Relaxed structures from a DFT study of the C vacancy at the threading edge (a-type) dislocation in SiC (P63mc)

They can include metastable forms and reference structures, such as a clean host or a free molecule. Learned potentials proposed many of the starting structures, and made any amorphous part.

The defect in the perfect supercell (C239Si240, charge -1, net moment 1 μB), relaxed in r2SCAN:
479
Lattice="15.3883 -15.992 0 15.3883 15.992 0 0 0 10.0766" pbc="T T T"
Si 16.893 -13.358 0.041
Si 13.841 -13.336 0.003
Si 12.307 -10.661 0.002
Si 15.384 -10.669 0.01
Si 18.455 -10.675 0.016
Si 10.77 -7.995 0
Si 13.849 -7.998 0.003
Si 16.926 -8 0.005
Si 20.002 -8.001 0.003
Si 6.152 -5.33 0.002
Si 9.231 -5.329 0.002
Si 12.31 -5.331 0.002
Si 15.389 -5.332 0.001
Si 18.467 -5.333 -0.001
Si 4.607 -2.665 0.01
Si 7.688 -2.664 0.006
Si 10.769 -2.664 0.003
Si 13.849 -2.665 0
Si 3.034 -0.013 0.04
Si 6.137 -0.002 0.016
Si 9.225 0 0.006
Si 12.307 0 0.001
Si 4.601 2.657 0.023
Si 7.686 2.664 0.009
Si 10.768 2.665 0.002
Si 6.15 5.326 0.008
Si 9.23 5.33 0.001
Si 18.464 10.658 0.001
Si 16.915 13.324 0.002
Si 30.582 -0.116 0.07
C 27.721 0.025 1.848
C 13.883 13.337 1.848
C 13.853 -13.318 1.891
C 16.917 -13.339 1.921
C 12.309 -10.653 1.889
C 15.39 -10.66 1.898
C 18.46 -10.666 1.903
C 7.694 -7.995 1.887
C 10.771 -7.992 1.889
C 13.85 -7.994 1.892
C 16.928 -7.996 1.894
C 20.004 -7.997 1.892
C 6.156 -5.33 1.891
C 9.233 -5.328 1.891
C 12.311 -5.329 1.891
C 15.389 -5.33 1.89
C 18.467 -5.331 1.888
C 21.546 -5.33 1.884
C 24.626 -5.327 1.877
C 4.618 -2.664 1.898
C 7.694 -2.664 1.895
C 10.771 -2.664 1.892
C 13.85 -2.665 1.889
C 16.929 -2.665 1.887
C 20.008 -2.666 1.883
C 23.089 -2.665 1.876
C 26.175 -2.658 1.864
C 3.067 -0.002 1.92
C 6.149 -0.002 1.904
C 9.23 0 1.895
C 12.309 0 1.89
C 15.389 0 1.887
C 18.468 -0.001 1.884
C 21.549 -0.001 1.879
C 24.635 0.001 1.872
C 4.61 2.663 1.91
C 7.69 2.665 1.898
C 10.77 2.665 1.891
C 13.848 2.665 1.887
C 16.927 2.664 1.885
C 20.006 2.664 1.882
C 23.084 2.665 1.879
C 26.158 2.672 1.876
C 6.152 5.33 1.897
C 9.231 5.331 1.89
C 12.31 5.331 1.886
C 15.388 5.329 1.884
C 18.467 5.328 1.884
C 21.544 5.329 1.884
C 24.62 5.334 1.884
C 7.695 7.997 1.887
C 10.773 7.999 1.882
C 13.85 7.996 1.88
C 16.929 7.992 1.882
C 20.007 7.993 1.886
C 12.319 10.672 1.873
C 15.393 10.656 1.876
C 18.472 10.656 1.887
C 16.936 13.326 1.89
Si 29.468 -0.75 2.248
Si 13.851 -11.554 2.52
Si 16.918 -11.564 2.541
Si 9.233 -8.884 2.517
Si 12.31 -8.883 2.521
Si 15.389 -8.887 2.526
Si 18.464 -8.889 2.527
Si 21.544 -8.885 2.522
Si 7.693 -6.218 2.52
Si 10.771 -6.218 2.521
Si 13.85 -6.219 2.522
Si 16.928 -6.22 2.522
Si 20.007 -6.22 2.519
Si 23.088 -6.216 2.513
Si 6.152 -3.552 2.526
Si 9.231 -3.552 2.523
Si 12.31 -3.553 2.521
Si 15.39 -3.554 2.52
Si 18.47 -3.554 2.517
Si 21.551 -3.552 2.512
Si 24.638 -3.545 2.503
Si 4.601 -0.889 2.541
Si 7.688 -0.887 2.529
Si 10.769 -0.887 2.523
Si 13.849 -0.888 2.52
Si 16.929 -0.889 2.517
Si 20.011 -0.889 2.513
Si 23.097 -0.887 2.505
Si 26.204 -0.879 2.492
Si 3.064 1.77 2.546
Si 6.148 1.775 2.534
Si 9.229 1.777 2.525
Si 12.309 1.778 2.52
Si 15.388 1.777 2.517
Si 18.468 1.776 2.514
Si 21.548 1.776 2.511
Si 24.63 1.776 2.505
Si 27.71 1.781 2.498
Si 4.611 4.439 2.533
Si 7.691 4.442 2.525
Si 10.77 4.444 2.519
Si 13.849 4.443 2.516
Si 16.927 4.442 2.515
Si 20.006 4.441 2.514
Si 23.085 4.441 2.513
Si 26.162 4.443 2.512
Si 9.235 7.111 2.517
Si 12.312 7.111 2.513
Si 15.389 7.109 2.513
Si 18.467 7.107 2.515
Si 21.545 7.106 2.516
Si 10.781 9.783 2.507
Si 13.854 9.78 2.506
Si 16.929 9.773 2.511
Si 20.005 9.771 2.519
Si 15.397 12.446 2.497
Si 18.464 12.442 2.519
Si 12.342 12.472 2.492
Si 15.383 -14.27 2.596
Si 1.495 -0.864 2.592
C 29.303 -0.852 4.308
C 13.849 -11.54 4.414
C 16.929 -11.548 4.437
C 9.233 -8.883 4.412
C 12.31 -8.88 4.415
C 15.389 -8.883 4.421
C 18.467 -8.884 4.423
C 21.544 -8.884 4.418
C 7.695 -6.218 4.415
C 10.771 -6.216 4.416
C 13.85 -6.217 4.417
C 16.928 -6.219 4.417
C 20.007 -6.219 4.414
C 23.086 -6.218 4.408
C 6.156 -3.553 4.42
C 9.232 -3.552 4.418
C 12.31 -3.552 4.416
C 15.389 -3.553 4.415
C 18.468 -3.554 4.412
C 21.548 -3.553 4.407
C 24.63 -3.55 4.399
C 4.619 -0.887 4.437
C 7.693 -0.887 4.424
C 10.771 -0.887 4.418
C 13.849 -0.888 4.415
C 16.928 -0.888 4.412
C 20.008 -0.889 4.408
C 23.091 -0.888 4.4
C 26.179 -0.884 4.385
C 3.074 1.775 4.443
C 6.153 1.778 4.429
C 9.231 1.778 4.42
C 12.309 1.778 4.415
C 15.388 1.777 4.412
C 18.467 1.776 4.409
C 21.546 1.776 4.406
C 24.626 1.778 4.401
C 27.706 1.79 4.394
C 4.615 4.442 4.428
C 7.693 4.443 4.42
C 10.771 4.443 4.414
C 13.849 4.442 4.411
C 16.927 4.441 4.41
C 20.006 4.441 4.409
C 23.084 4.442 4.408
C 26.161 4.446 4.407
C 9.234 7.109 4.412
C 12.312 7.109 4.408
C 15.389 7.107 4.408
C 18.468 7.106 4.41
C 21.545 7.106 4.411
C 10.777 9.778 4.401
C 13.854 9.775 4.401
C 16.931 9.77 4.407
C 20.008 9.77 4.414
C 15.404 12.437 4.394
C 18.474 12.433 4.413
C 12.324 12.451 4.385
C 15.396 -14.184 4.479
C 1.57 -0.897 4.477
Si 13.851 -13.313 5.046
Si 12.311 -10.66 5.037
Si 15.387 -10.663 5.047
Si 7.695 -7.996 5.037
Si 10.772 -7.995 5.038
Si 13.849 -7.996 5.041
Si 16.927 -7.997 5.043
Si 20.005 -7.997 5.042
Si 6.155 -5.33 5.04
Si 9.232 -5.329 5.04
Si 12.31 -5.33 5.04
Si 15.389 -5.331 5.039
Si 18.468 -5.331 5.037
Si 21.547 -5.33 5.033
Si 24.628 -5.325 5.026
Si 4.614 -2.665 5.047
Si 7.692 -2.664 5.044
Si 10.77 -2.664 5.041
Si 13.85 -2.665 5.039
Si 16.929 -2.666 5.036
Si 20.009 -2.666 5.032
Si 23.092 -2.664 5.025
Si 26.176 -2.657 5.013
Si 0.015 0.008 5.04
Si 9.23 0.001 5.044
Si 12.309 0.001 5.039
Si 15.389 0 5.036
Si 18.47 -0.001 5.033
Si 21.552 -0.001 5.027
Si 24.639 -0.001 5.016
Si 27.743 0.001 4.971
Si 7.69 2.666 5.047
Si 10.77 2.667 5.04
Si 13.849 2.666 5.036
Si 16.928 2.665 5.034
Si 20.008 2.664 5.031
Si 23.089 2.663 5.028
Si 26.169 2.665 5.024
Si 6.153 5.33 5.046
Si 9.232 5.333 5.039
Si 12.31 5.333 5.035
Si 15.389 5.332 5.033
Si 18.468 5.33 5.033
Si 21.547 5.329 5.033
Si 24.624 5.33 5.033
Si 7.696 7.998 5.036
Si 10.774 8.002 5.03
Si 13.851 8.001 5.029
Si 16.929 7.998 5.032
Si 20.006 7.995 5.035
Si 12.319 10.676 5.017
Si 15.393 10.669 5.024
Si 18.468 10.661 5.035
Si 16.939 13.321 5.044
Si 13.873 13.364 4.971
Si 16.927 -13.323 5.08
Si 18.464 -10.663 5.053
Si 3.08 -0.001 5.079
Si 6.152 0.001 5.054
Si 4.61 2.663 5.057
C 13.842 -13.315 6.926
C 12.308 -10.658 6.927
C 15.386 -10.662 6.937
C 18.463 -10.668 6.943
C 7.694 -7.995 6.926
C 10.77 -7.993 6.927
C 13.849 -7.995 6.93
C 16.927 -7.997 6.932
C 20.004 -7.999 6.931
C 6.155 -5.331 6.929
C 9.232 -5.329 6.929
C 12.31 -5.329 6.929
C 15.388 -5.331 6.928
C 18.466 -5.332 6.927
C 21.544 -5.332 6.922
C 24.623 -5.33 6.915
C 4.614 -2.666 6.936
C 7.692 -2.664 6.933
C 10.77 -2.664 6.93
C 13.849 -2.665 6.928
C 16.928 -2.666 6.925
C 20.006 -2.666 6.921
C 23.085 -2.666 6.914
C 26.163 -2.665 6.904
C 6.148 0.002 6.943
C 9.229 0.001 6.934
C 12.309 0.001 6.928
C 15.388 0 6.925
C 18.467 -0.001 6.922
C 21.546 -0.001 6.917
C 24.623 -0.002 6.904
C 27.704 -0.003 6.876
C 30.766 -0.006 6.93
C 4.611 2.663 6.948
C 7.691 2.666 6.936
C 10.77 2.666 6.929
C 13.849 2.665 6.925
C 16.927 2.664 6.923
C 20.006 2.664 6.92
C 23.084 2.664 6.917
C 26.161 2.669 6.913
C 6.153 5.329 6.935
C 9.231 5.331 6.928
C 12.31 5.331 6.924
C 15.388 5.33 6.922
C 18.467 5.329 6.922
C 21.545 5.329 6.922
C 24.621 5.332 6.922
C 7.694 7.995 6.925
C 10.772 7.997 6.919
C 13.85 7.996 6.918
C 16.928 7.994 6.921
C 20.006 7.993 6.924
C 12.311 10.662 6.905
C 15.392 10.659 6.913
C 18.468 10.657 6.926
C 13.85 13.331 6.876
C 16.934 13.314 6.924
C 16.924 -13.339 6.973
C 3.065 0.004 6.972
Si 23.086 -4.442 7.548
Si 26.165 -4.438 7.54
Si 21.548 -1.778 7.548
Si 24.628 -1.777 7.539
Si 27.709 -1.772 7.524
Si 23.088 0.886 7.544
Si 26.168 0.885 7.527
Si 29.226 0.892 7.534
Si 24.624 3.552 7.548
Si 12.311 8.889 7.546
Si 15.388 8.887 7.548
Si 13.851 11.557 7.527
Si 15.386 14.202 7.533
Si 12.309 -12.438 7.559
Si 15.382 -12.443 7.574
Si 18.457 -12.448 7.588
Si 10.772 -9.772 7.557
Si 13.848 -9.775 7.563
Si 16.924 -9.777 7.568
Si 20 -9.778 7.567
Si 9.232 -7.107 7.558
Si 12.31 -7.108 7.56
Si 15.388 -7.109 7.561
Si 18.465 -7.11 7.561
Si 21.543 -7.109 7.557
Si 4.613 -4.442 7.562
Si 7.692 -4.441 7.561
Si 10.77 -4.441 7.56
Si 13.849 -4.443 7.559
Si 16.928 -4.443 7.558
Si 20.007 -4.443 7.554
Si 3.07 -1.78 7.573
Si 6.149 -1.776 7.568
Si 9.229 -1.776 7.563
Si 12.309 -1.777 7.56
Si 15.389 -1.777 7.557
Si 18.468 -1.778 7.553
Si 1.5 0.866 7.618
Si 4.602 0.887 7.588
Si 7.686 0.888 7.569
Si 10.768 0.889 7.561
Si 13.848 0.889 7.557
Si 16.928 0.888 7.554
Si 20.008 0.887 7.551
Si 6.148 3.551 7.571
Si 9.229 3.554 7.562
Si 12.309 3.555 7.557
Si 15.388 3.554 7.554
Si 18.468 3.553 7.553
Si 21.547 3.552 7.551
Si 7.691 6.219 7.56
Si 10.771 6.221 7.555
Si 13.849 6.221 7.552
Si 16.928 6.219 7.553
Si 20.006 6.218 7.554
Si 23.083 6.219 7.554
Si 9.234 8.886 7.551
Si 18.466 8.884 7.555
Si 21.543 8.885 7.557
Si 16.926 11.548 7.558
C 20.005 -4.444 9.449
C 23.082 -4.444 9.443
C 26.161 -4.443 9.435
C 18.467 -1.778 9.448
C 21.545 -1.778 9.443
C 24.622 -1.777 9.434
C 27.702 -1.775 9.423
C 16.927 0.887 9.449
C 20.004 0.887 9.445
C 23.079 0.888 9.44
C 26.142 0.892 9.421
C 29.184 0.908 9.398
C 15.387 3.552 9.449
C 18.466 3.552 9.447
C 21.543 3.553 9.445
C 24.618 3.557 9.443
C 10.769 6.217 9.45
C 13.848 6.217 9.447
C 16.927 6.216 9.447
C 20.005 6.217 9.448
C 23.081 6.221 9.449
C 9.232 8.883 9.446
C 12.308 8.88 9.441
C 15.389 8.879 9.443
C 18.467 8.88 9.449
C 13.843 11.532 9.421
C 15.379 14.157 9.396
C 18.446 -12.457 9.481
C 12.304 -12.432 9.453
C 15.379 -12.441 9.467
C 10.769 -9.769 9.451
C 13.848 -9.772 9.457
C 16.923 -9.776 9.462
C 19.997 -9.781 9.462
C 9.232 -7.105 9.453
C 12.31 -7.106 9.454
C 15.388 -7.108 9.456
C 18.465 -7.11 9.455
C 21.541 -7.111 9.452
C 4.615 -4.443 9.457
C 7.692 -4.441 9.456
C 10.771 -4.441 9.455
C 13.849 -4.442 9.454
C 16.927 -4.443 9.452
C 3.07 -1.783 9.466
C 6.15 -1.777 9.462
C 9.23 -1.776 9.458
C 12.309 -1.777 9.454
C 15.388 -1.777 9.452
C 4.59 0.882 9.481
C 7.683 0.887 9.463
C 10.767 0.888 9.456
C 13.848 0.888 9.452
C 6.146 3.549 9.466
C 9.228 3.552 9.457
C 12.308 3.552 9.452
C 7.69 6.217 9.455
C 21.543 8.885 9.452
C 16.929 11.54 9.452
C 1.449 0.837 9.553
Si 27.681 0.012 10.049
Si 13.851 13.305 10.049
Si 7.693 -7.995 10.075
Si 21.546 -5.332 10.071
Si 24.625 -5.328 10.065
Si 16.928 -2.666 10.074
Si 20.008 -2.666 10.071
Si 23.088 -2.665 10.064
Si 26.17 -2.66 10.054
Si 15.388 0 10.074
Si 18.467 -0.001 10.071
Si 21.546 -0.001 10.067
Si 24.622 0.001 10.059
Si 13.848 2.665 10.074
Si 16.927 2.665 10.072
Si 20.006 2.664 10.07
Si 23.084 2.664 10.067
Si 26.157 2.664 10.065
Si 12.309 5.331 10.073
Si 15.388 5.33 10.071
Si 18.466 5.329 10.071
Si 21.544 5.329 10.071
Si 24.62 5.331 10.072
Si 7.694 7.995 10.075
Si 10.772 7.996 10.069
Si 13.849 7.996 10.067
Si 16.927 7.995 10.07
Si 20.004 7.994 10.074
Si 12.312 10.66 10.06
Si 15.386 10.659 10.064

The defect in the perfect supercell (C239Si240, charge -1, net moment 1 μB), relaxed in r2SCAN:
479
Lattice="15.3883 -15.992 0 15.3883 15.992 0 0 0 10.0766" pbc="T T T"
Si 17.075 -13.643 0.005
Si 7.689 -7.986 -0.001
Si 6.142 -5.303 0.003
Si 9.231 -5.33 0.001
Si 7.69 -2.66 0.004
Si 10.774 -2.67 0.001
Si 4.585 -2.591 0.009
Si 6.179 0.008 0.008
Si 9.247 0.001 0.003
Si 12.318 -0.002 0
Si 7.71 2.668 0.002
Si 10.781 2.667 0
Si 13.854 2.667 -0.001
Si 9.239 5.333 -0.001
Si 16.928 8.011 -0.001
Si 20.001 8.011 0
Si 18.458 10.691 0.002
Si 16.918 13.389 0
Si 3.076 0.24 0.079
C 16.94 -13.356 1.906
C 13.85 -13.338 1.879
C 12.311 -10.669 1.884
C 15.394 -10.686 1.879
C 18.47 -10.678 1.882
C 7.691 -7.991 1.888
C 10.772 -8 1.887
C 13.853 -8.012 1.885
C 16.928 -8.011 1.884
C 20.005 -8.005 1.885
C 6.151 -5.321 1.891
C 9.233 -5.331 1.89
C 12.313 -5.339 1.888
C 15.389 -5.342 1.886
C 18.464 -5.34 1.885
C 21.541 -5.336 1.885
C 24.619 -5.332 1.885
C 4.614 -2.651 1.895
C 7.696 -2.663 1.893
C 10.775 -2.669 1.89
C 13.851 -2.672 1.888
C 16.926 -2.672 1.886
C 20 -2.67 1.885
C 23.076 -2.668 1.884
C 26.153 -2.666 1.882
C 6.168 0.002 1.898
C 9.243 -0.001 1.892
C 12.317 -0.003 1.889
C 15.39 -0.003 1.887
C 18.463 -0.002 1.886
C 21.537 -0.001 1.885
C 24.611 -0.001 1.883
C 27.687 -0.002 1.877
C 30.77 -0.001 1.882
C 4.629 2.664 1.892
C 7.705 2.666 1.891
C 10.78 2.666 1.889
C 13.854 2.666 1.888
C 16.928 2.667 1.887
C 20.002 2.667 1.886
C 23.078 2.666 1.885
C 26.155 2.663 1.882
C 6.162 5.33 1.888
C 9.239 5.332 1.888
C 12.315 5.334 1.888
C 15.39 5.335 1.888
C 18.465 5.336 1.888
C 21.541 5.335 1.887
C 24.618 5.331 1.886
C 7.696 7.995 1.886
C 10.774 7.998 1.886
C 13.851 8.002 1.887
C 16.927 8.005 1.888
C 20.002 8.005 1.889
C 12.309 10.664 1.884
C 15.388 10.672 1.887
C 18.463 10.675 1.891
C 13.844 13.329 1.878
C 16.924 13.344 1.889
C 3.106 0.001 1.954
Si 15.396 -14.223 2.514
Si 13.854 -11.566 2.511
Si 16.932 -11.581 2.503
Si 9.231 -8.884 2.517
Si 12.311 -8.895 2.516
Si 15.392 -8.91 2.511
Si 18.466 -8.904 2.513
Si 21.545 -8.89 2.518
Si 7.689 -6.213 2.52
Si 10.771 -6.224 2.519
Si 13.851 -6.234 2.516
Si 16.927 -6.235 2.516
Si 20.003 -6.23 2.516
Si 23.081 -6.222 2.516
Si 9.232 -3.553 2.522
Si 12.312 -3.561 2.519
Si 15.388 -3.564 2.517
Si 18.464 -3.563 2.516
Si 21.54 -3.559 2.516
Si 24.618 -3.555 2.515
Si 6.149 -3.543 2.523
Si 1.542 -0.87 2.521
Si 4.625 -0.882 2.544
Si 7.7 -0.885 2.526
Si 10.777 -0.891 2.522
Si 13.852 -0.894 2.519
Si 16.927 -0.894 2.518
Si 20.001 -0.893 2.516
Si 23.077 -0.89 2.515
Si 26.154 -0.888 2.512
Si 29.235 -0.885 2.502
Si 6.162 1.778 2.525
Si 9.24 1.777 2.522
Si 12.316 1.776 2.52
Si 15.39 1.776 2.518
Si 18.465 1.776 2.517
Si 21.541 1.777 2.516
Si 24.619 1.776 2.514
Si 27.7 1.773 2.51
Si 4.622 4.434 2.519
Si 7.699 4.441 2.52
Si 10.776 4.443 2.519
Si 13.853 4.445 2.518
Si 16.928 4.446 2.518
Si 20.003 4.446 2.518
Si 23.08 4.444 2.516
Si 26.16 4.439 2.514
Si 9.235 7.108 2.518
Si 12.313 7.112 2.518
Si 15.39 7.115 2.518
Si 18.465 7.115 2.519
Si 21.54 7.114 2.519
Si 10.772 9.775 2.516
Si 13.851 9.782 2.516
Si 16.926 9.786 2.519
Si 20 9.785 2.521
Si 12.309 12.443 2.512
Si 15.388 12.454 2.516
Si 18.461 12.458 2.522
Si 3.087 1.776 2.55
C 15.383 -14.216 4.407
C 13.847 -11.556 4.407
C 16.93 -11.553 4.401
C 9.229 -8.884 4.413
C 12.308 -8.89 4.411
C 15.388 -8.898 4.409
C 18.468 -8.893 4.409
C 21.546 -8.887 4.412
C 7.69 -6.215 4.416
C 10.77 -6.222 4.414
C 13.849 -6.229 4.412
C 16.926 -6.23 4.411
C 20.003 -6.226 4.411
C 23.081 -6.221 4.411
C 9.233 -3.554 4.417
C 12.312 -3.56 4.414
C 15.388 -3.562 4.412
C 18.463 -3.561 4.411
C 21.539 -3.558 4.41
C 24.615 -3.556 4.409
C 6.151 -3.546 4.421
C 1.535 -0.878 4.417
C 4.627 -0.883 4.436
C 7.702 -0.887 4.42
C 10.777 -0.891 4.416
C 13.852 -0.893 4.414
C 16.926 -0.894 4.412
C 20 -0.893 4.411
C 23.074 -0.891 4.409
C 26.147 -0.891 4.405
C 29.219 -0.892 4.394
C 3.09 1.785 4.434
C 6.164 1.778 4.419
C 9.241 1.776 4.417
C 12.316 1.775 4.415
C 15.39 1.775 4.413
C 18.465 1.775 4.412
C 21.539 1.776 4.411
C 24.615 1.776 4.409
C 27.692 1.774 4.405
C 4.623 4.441 4.413
C 7.7 4.442 4.415
C 10.777 4.443 4.414
C 13.853 4.443 4.413
C 16.928 4.444 4.413
C 20.003 4.444 4.413
C 23.078 4.443 4.412
C 26.156 4.44 4.41
C 9.235 7.107 4.413
C 12.313 7.11 4.413
C 15.389 7.112 4.413
C 18.464 7.113 4.414
C 21.54 7.112 4.414
C 10.77 9.773 4.411
C 13.849 9.778 4.412
C 16.926 9.781 4.414
C 20.001 9.781 4.416
C 12.304 12.438 4.407
C 15.385 12.448 4.412
C 18.464 12.451 4.418
Si 13.85 -13.334 5.032
Si 16.927 -13.332 5.033
Si 12.312 -10.669 5.033
Si 15.393 -10.679 5.035
Si 18.465 -10.673 5.034
Si 7.691 -7.992 5.038
Si 10.771 -8 5.036
Si 13.851 -8.009 5.035
Si 16.927 -8.011 5.034
Si 20.003 -8.005 5.035
Si 6.151 -5.321 5.042
Si 9.231 -5.33 5.039
Si 12.311 -5.338 5.037
Si 15.388 -5.342 5.035
Si 18.464 -5.341 5.035
Si 21.54 -5.336 5.035
Si 24.618 -5.332 5.034
Si 7.693 -2.661 5.043
Si 10.773 -2.668 5.039
Si 13.85 -2.672 5.037
Si 16.926 -2.673 5.036
Si 20.001 -2.671 5.035
Si 23.077 -2.668 5.033
Si 26.154 -2.665 5.031
Si 6.16 0.003 5.049
Si 9.238 -0.001 5.042
Si 12.314 -0.003 5.038
Si 15.389 -0.003 5.037
Si 18.464 -0.003 5.035
Si 21.539 -0.002 5.034
Si 24.614 -0.002 5.032
Si 27.69 -0.003 5.026
Si 30.762 0.001 5.022
Si 4.623 2.666 5.048
Si 7.699 2.664 5.041
Si 10.776 2.665 5.039
Si 13.852 2.666 5.037
Si 16.928 2.666 5.036
Si 20.003 2.666 5.035
Si 23.08 2.665 5.034
Si 26.159 2.662 5.032
Si 6.157 5.327 5.038
Si 9.236 5.33 5.038
Si 12.314 5.333 5.037
Si 15.39 5.335 5.037
Si 18.465 5.336 5.037
Si 21.542 5.334 5.036
Si 24.62 5.33 5.035
Si 7.694 7.994 5.036
Si 10.772 7.998 5.036
Si 13.851 8.003 5.036
Si 16.927 8.006 5.037
Si 20.002 8.005 5.038
Si 12.308 10.666 5.034
Si 15.387 10.674 5.037
Si 18.463 10.676 5.04
Si 13.842 13.334 5.03
Si 16.924 13.345 5.041
Si 4.612 -2.651 5.054
Si 3.074 0.013 5.054
C 13.843 -13.333 6.916
C 16.924 -13.32 6.901
C 12.309 -10.667 6.922
C 15.388 -10.68 6.927
C 18.469 -10.673 6.921
C 7.69 -7.99 6.927
C 10.77 -7.999 6.925
C 13.85 -8.009 6.925
C 16.927 -8.01 6.923
C 20.005 -8.004 6.924
C 6.148 -5.319 6.932
C 9.231 -5.33 6.928
C 12.311 -5.338 6.926
C 15.388 -5.341 6.925
C 18.464 -5.34 6.924
C 21.54 -5.336 6.923
C 24.617 -5.332 6.923
C 7.693 -2.661 6.932
C 10.774 -2.668 6.928
C 13.851 -2.671 6.926
C 16.925 -2.672 6.925
C 20 -2.67 6.924
C 23.075 -2.668 6.922
C 26.15 -2.667 6.92
C 4.604 -2.647 6.945
C 3.07 0.019 6.936
C 6.162 0.006 6.933
C 9.24 0 6.93
C 12.316 -0.002 6.927
C 15.39 -0.003 6.926
C 18.463 -0.002 6.924
C 21.536 -0.002 6.923
C 24.608 -0.002 6.92
C 27.675 -0.004 6.912
C 30.733 -0.01 6.884
C 4.627 2.667 6.929
C 7.703 2.666 6.93
C 10.779 2.666 6.928
C 13.854 2.666 6.926
C 16.928 2.667 6.926
C 20.002 2.667 6.925
C 23.077 2.666 6.923
C 26.154 2.664 6.921
C 6.161 5.329 6.926
C 9.238 5.331 6.926
C 12.315 5.334 6.926
C 15.391 5.335 6.926
C 18.465 5.336 6.926
C 21.54 5.335 6.925
C 24.617 5.332 6.924
C 7.695 7.995 6.924
C 10.773 7.997 6.925
C 13.851 8.002 6.925
C 16.927 8.005 6.927
C 20.002 8.005 6.927
C 12.307 10.663 6.923
C 15.388 10.672 6.926
C 18.462 10.675 6.929
C 13.837 13.327 6.919
C 16.922 13.345 6.929
Si 27.689 -1.775 7.549
Si 29.216 0.881 7.542
Si 15.373 14.23 7.546
Si 15.4 -12.47 7.566
Si 18.462 -12.457 7.56
Si 12.313 -12.446 7.553
Si 10.774 -9.778 7.555
Si 13.857 -9.793 7.556
Si 16.929 -9.795 7.555
Si 20.003 -9.785 7.556
Si 9.233 -7.107 7.558
Si 12.314 -7.119 7.556
Si 15.39 -7.123 7.555
Si 18.464 -7.121 7.554
Si 21.541 -7.114 7.555
Si 13.85 -4.451 7.556
Si 16.926 -4.452 7.555
Si 4.607 -4.419 7.566
Si 7.691 -4.436 7.561
Si 10.773 -4.446 7.558
Si 20.001 -4.449 7.554
Si 23.078 -4.446 7.554
Si 26.156 -4.441 7.553
Si 6.151 -1.765 7.566
Si 9.234 -1.776 7.561
Si 12.312 -1.78 7.558
Si 15.388 -1.782 7.556
Si 18.463 -1.781 7.555
Si 21.538 -1.78 7.554
Si 24.614 -1.778 7.552
Si 3.059 -1.73 7.58
Si 1.476 0.891 7.579
Si 4.615 0.894 7.571
Si 7.699 0.89 7.565
Si 10.777 0.888 7.56
Si 13.852 0.888 7.557
Si 16.927 0.888 7.556
Si 20.001 0.889 7.555
Si 23.075 0.888 7.553
Si 26.148 0.886 7.551
Si 6.16 3.553 7.562
Si 9.238 3.554 7.559
Si 12.315 3.556 7.558
Si 15.39 3.558 7.557
Si 18.465 3.558 7.556
Si 21.541 3.557 7.555
Si 24.619 3.554 7.554
Si 7.696 6.218 7.557
Si 10.774 6.221 7.557
Si 13.852 6.226 7.556
Si 16.928 6.228 7.557
Si 20.003 6.228 7.557
Si 23.081 6.224 7.556
Si 9.232 8.884 7.555
Si 12.311 8.889 7.555
Si 15.389 8.898 7.557
Si 18.464 8.9 7.559
Si 21.539 8.896 7.559
Si 13.845 11.558 7.554
Si 16.924 11.574 7.56
C 15.453 -12.557 9.45
C 18.485 -12.474 9.442
C 12.314 -12.445 9.448
C 10.775 -9.777 9.45
C 16.933 -9.801 9.448
C 15.392 -7.124 9.449
C 18.464 -7.121 9.449
C 21.542 -7.114 9.45
C 20 -4.449 9.45
C 23.077 -4.446 9.449
C 26.155 -4.443 9.447
C 21.536 -1.779 9.449
C 24.611 -1.778 9.447
C 27.682 -1.778 9.444
C 19.999 0.89 9.45
C 23.069 0.89 9.448
C 26.135 0.887 9.445
C 29.175 0.884 9.43
C 24.617 3.556 9.448
C 9.234 8.885 9.45
C 12.312 8.89 9.45
C 13.846 11.562 9.447
C 15.375 14.244 9.438
C 13.871 -9.815 9.45
C 20.006 -9.788 9.451
C 9.233 -7.107 9.452
C 12.319 -7.124 9.451
C 13.851 -4.451 9.451
C 16.926 -4.451 9.45
C 4.599 -4.395 9.46
C 7.693 -4.436 9.456
C 10.775 -4.449 9.453
C 6.158 -1.764 9.46
C 9.237 -1.778 9.456
C 12.314 -1.78 9.453
C 15.389 -1.781 9.451
C 18.462 -1.78 9.45
C 3.03 -1.64 9.472
C 4.691 0.91 9.454
C 7.722 0.892 9.459
C 10.786 0.889 9.454
C 13.855 0.889 9.452
C 16.927 0.889 9.451
C 6.184 3.565 9.455
C 9.248 3.557 9.454
C 12.319 3.558 9.452
C 15.392 3.559 9.452
C 18.465 3.56 9.451
C 21.54 3.559 9.45
C 7.702 6.223 9.451
C 10.778 6.223 9.451
C 13.854 6.227 9.451
C 16.928 6.23 9.452
C 20.003 6.23 9.452
C 23.079 6.226 9.451
C 15.391 8.901 9.452
C 18.464 8.905 9.454
C 21.537 8.903 9.454
C 16.927 11.588 9.455
Si 15.376 -15.919 10.028
Si 13.865 -13.349 10.063
Si 12.317 -10.676 10.071
Si 15.424 -10.746 10.068
Si 18.463 -10.705 10.069
Si 10.773 -8.002 10.074
Si 13.861 -8.028 10.072
Si 16.928 -8.024 10.072
Si 20.003 -8.012 10.073
Si 12.314 -5.344 10.075
Si 15.389 -5.346 10.073
Si 18.463 -5.344 10.073
Si 21.54 -5.338 10.073
Si 24.619 -5.331 10.072
Si 13.851 -2.673 10.075
Si 16.926 -2.673 10.074
Si 20 -2.671 10.073
Si 23.076 -2.668 10.072
Si 26.153 -2.666 10.07
Si 15.39 -0.003 10.075
Si 18.463 -0.002 10.074
Si 21.536 -0.001 10.073
Si 24.608 0 10.07
Si 27.675 -0.003 10.066
Si 4.644 2.674 10.072
Si 16.928 2.668 10.075
Si 20.003 2.668 10.074
Si 23.079 2.667 10.072
Si 26.16 2.662 10.069
Si 6.164 5.331 10.075
Si 12.316 5.336 10.075
Si 15.391 5.338 10.075
Si 18.466 5.339 10.075
Si 21.541 5.337 10.074
Si 24.621 5.332 10.073
Si 7.696 7.995 10.074
Si 10.775 8 10.074
Si 13.853 8.007 10.074
Si 12.311 10.67 10.072
Si 15.39 10.686 10.074
Si 13.846 13.349 10.067
